Relaxed structures: monolayer BiOI on Ir(111)

The learned potential PET-MAD placed the sheet on the contact. DFT then relaxed the sheet and the contact's outer planes.

The sheet on a slab of the contact (Bi12I12Ir60O12), relaxed in r2SCAN+rVV10:
96
Lattice="-7.9689 0 0 -3.9845 -11.9534 0 0 0 29.8043" pbc="T T F"
Ir -10.625 -9.563 7.067
Ir -7.969 -9.563 7.067
Ir -5.313 -9.563 7.067
Ir -9.297 -7.172 7.067
Ir -6.641 -7.172 7.067
Ir -3.984 -7.172 7.067
Ir -7.969 -4.781 7.067
Ir -5.313 -4.781 7.067
Ir -2.656 -4.781 7.067
Ir -6.641 -2.391 7.067
Ir -3.985 -2.391 7.067
Ir -1.328 -2.391 7.067
Ir -5.313 0 7.067
Ir -2.656 0 7.067
Ir 0 0 7.067
Ir -9.297 -10.36 9.244
Ir -6.641 -10.36 9.244
Ir -3.985 -10.36 9.244
Ir -7.969 -7.969 9.244
Ir -5.313 -7.969 9.244
Ir -2.656 -7.969 9.244
Ir -9.297 -5.578 9.244
Ir -6.641 -5.578 9.244
Ir -3.985 -5.578 9.244
Ir -7.969 -3.188 9.244
Ir -5.313 -3.188 9.244
Ir -2.656 -3.188 9.244
Ir -6.641 -0.797 9.244
Ir -3.984 -0.797 9.244
Ir -1.328 -0.797 9.244
Ir -10.625 -11.156 11.424
Ir -7.969 -11.156 11.424
Ir -5.313 -11.156 11.424
Ir -9.297 -8.766 11.424
Ir -6.641 -8.766 11.424
Ir -3.984 -8.766 11.424
Ir -7.969 -6.375 11.424
Ir -5.313 -6.375 11.424
Ir -2.656 -6.375 11.424
Ir -6.641 -3.985 11.424
Ir -3.985 -3.985 11.424
Ir -1.328 -3.985 11.424
Ir -7.969 -1.594 11.424
Ir -5.313 -1.594 11.424
Ir -2.656 -1.594 11.424
Ir -10.63 -9.588 13.581
Ir -9.305 -7.188 13.588
Ir -6.645 -7.194 13.582
Ir -3.985 -7.188 13.588
Ir -7.983 -4.803 13.638
Ir -5.308 -4.803 13.643
Ir -2.66 -4.799 13.583
Ir -6.645 -2.422 13.58
Ir -3.995 -2.405 13.619
Ir -1.328 -2.404 13.623
Ir -7.971 -0.015 13.594
Ir -5.319 -0.016 13.594
Ir -2.661 -0.016 13.585
Ir -7.988 -9.579 13.652
Ir -5.305 -9.579 13.655
I -8.605 -9.467 16.469
I -4.753 -9.468 16.469
I -8.624 -5.416 16.484
I -4.742 -5.41 16.48
I -4.665 -1.517 16.491
I -0.732 -1.525 16.485
Bi -6.685 -7.458 18.347
Bi -10.667 -11.464 18.381
Bi -6.684 -11.441 18.356
Bi -2.698 -7.448 18.376
Bi -6.683 -3.489 18.377
Bi -2.698 -3.45 18.382
O -10.667 -9.446 19.549
O -8.686 -11.441 19.579
O -4.679 -11.441 19.579
O -6.683 -9.45 19.581
O -8.689 -7.46 19.565
O -4.676 -7.46 19.564
O -6.683 -5.472 19.596
O -2.699 -5.483 19.577
O -8.68 -3.474 19.607
O -4.687 -3.474 19.607
O -6.683 -1.466 19.593
O -2.698 -1.483 19.604
Bi -8.674 -9.451 20.802
Bi -4.692 -9.45 20.801
Bi -8.676 -5.466 20.814
Bi -4.69 -5.467 20.814
Bi -4.691 -1.483 20.822
Bi -0.707 -1.481 20.822
I -10.667 -11.43 22.664
I -6.683 -11.433 22.659
I -6.683 -7.464 22.654
I -2.698 -7.465 22.661
I -6.683 -3.475 22.668
I -2.699 -3.478 22.672

The sheet on a slab of the contact (Bi12I12Ir75O12), relaxed in r2SCAN+rVV10:
111
Lattice="-7.9689 0 0 -3.9845 -11.9534 0 0 0 32.0521" pbc="T T F"
Ir -10.625 -11.156 7.098
Ir -7.969 -11.156 7.098
Ir -5.313 -11.156 7.098
Ir -9.297 -8.766 7.098
Ir -6.641 -8.766 7.098
Ir -3.984 -8.766 7.098
Ir -7.969 -6.375 7.098
Ir -5.313 -6.375 7.098
Ir -2.656 -6.375 7.098
Ir -6.641 -3.985 7.098
Ir -3.985 -3.985 7.098
Ir -1.328 -3.985 7.098
Ir -7.969 -1.594 7.098
Ir -5.313 -1.594 7.098
Ir -2.656 -1.594 7.098
Ir -10.625 -9.563 9.265
Ir -7.969 -9.563 9.265
Ir -5.313 -9.563 9.265
Ir -9.297 -7.172 9.265
Ir -6.641 -7.172 9.265
Ir -3.984 -7.172 9.265
Ir -7.969 -4.781 9.265
Ir -5.313 -4.781 9.265
Ir -2.656 -4.781 9.265
Ir -6.641 -2.391 9.265
Ir -3.985 -2.391 9.265
Ir -1.328 -2.391 9.265
Ir -5.313 0 9.265
Ir -2.656 0 9.265
Ir 0 0 9.265
Ir -9.297 -10.36 11.479
Ir -6.641 -10.36 11.479
Ir -3.985 -10.36 11.479
Ir -7.969 -7.969 11.479
Ir -5.313 -7.969 11.479
Ir -2.656 -7.969 11.479
Ir -9.297 -5.578 11.479
Ir -6.641 -5.578 11.479
Ir -3.985 -5.578 11.479
Ir -7.969 -3.188 11.479
Ir -5.313 -3.188 11.479
Ir -2.656 -3.188 11.479
Ir -6.641 -0.797 11.479
Ir -3.984 -0.797 11.479
Ir -1.328 -0.797 11.479
Ir -10.625 -11.156 13.683
Ir -7.969 -11.156 13.683
Ir -5.313 -11.156 13.683
Ir -9.297 -8.766 13.683
Ir -6.641 -8.766 13.683
Ir -3.984 -8.766 13.683
Ir -7.969 -6.375 13.683
Ir -5.313 -6.375 13.683
Ir -2.656 -6.375 13.683
Ir -6.641 -3.985 13.683
Ir -3.985 -3.985 13.683
Ir -1.328 -3.985 13.683
Ir -7.969 -1.594 13.683
Ir -5.313 -1.594 13.683
Ir -2.656 -1.594 13.683
Ir -10.631 -9.591 15.829
Ir -9.307 -7.192 15.841
Ir -6.646 -7.198 15.833
Ir -3.984 -7.192 15.84
Ir -2.662 -4.804 15.831
Ir -6.646 -2.423 15.828
Ir -7.969 -0.015 15.847
Ir -5.325 -0.016 15.848
Ir -2.662 -0.015 15.833
Ir -7.987 -9.582 15.907
Ir -5.307 -9.581 15.907
Ir -7.982 -4.805 15.893
Ir -5.313 -4.806 15.896
Ir -3.995 -2.409 15.878
Ir -1.327 -2.406 15.884
I -8.595 -9.468 18.645
I -8.614 -5.413 18.645
I -4.737 -5.406 18.643
I -4.654 -1.524 18.64
I -0.731 -1.532 18.637
I -4.75 -9.469 18.652
Bi -6.679 -11.445 20.52
Bi -6.679 -7.461 20.513
Bi -2.692 -7.448 20.55
Bi -6.678 -3.496 20.541
Bi -2.692 -3.445 20.549
Bi -10.661 -11.467 20.553
O -8.682 -11.445 21.749
O -4.671 -11.445 21.748
O -10.661 -9.451 21.71
O -6.677 -9.454 21.747
O -8.685 -7.462 21.734
O -4.667 -7.461 21.733
O -2.693 -5.484 21.742
O -6.677 -5.471 21.762
O -8.675 -3.475 21.778
O -4.68 -3.475 21.778
O -6.677 -1.467 21.759
O -2.693 -1.485 21.773
Bi -8.666 -9.454 22.972
Bi -4.689 -9.454 22.971
Bi -8.67 -5.465 22.984
Bi -4.684 -5.466 22.984
Bi -4.686 -1.486 22.994
Bi -0.7 -1.484 22.994
I -10.662 -11.432 24.832
I -6.677 -11.434 24.827
I -6.677 -7.468 24.819
I -2.692 -7.469 24.826
I -6.677 -3.478 24.838
I -2.693 -3.482 24.843
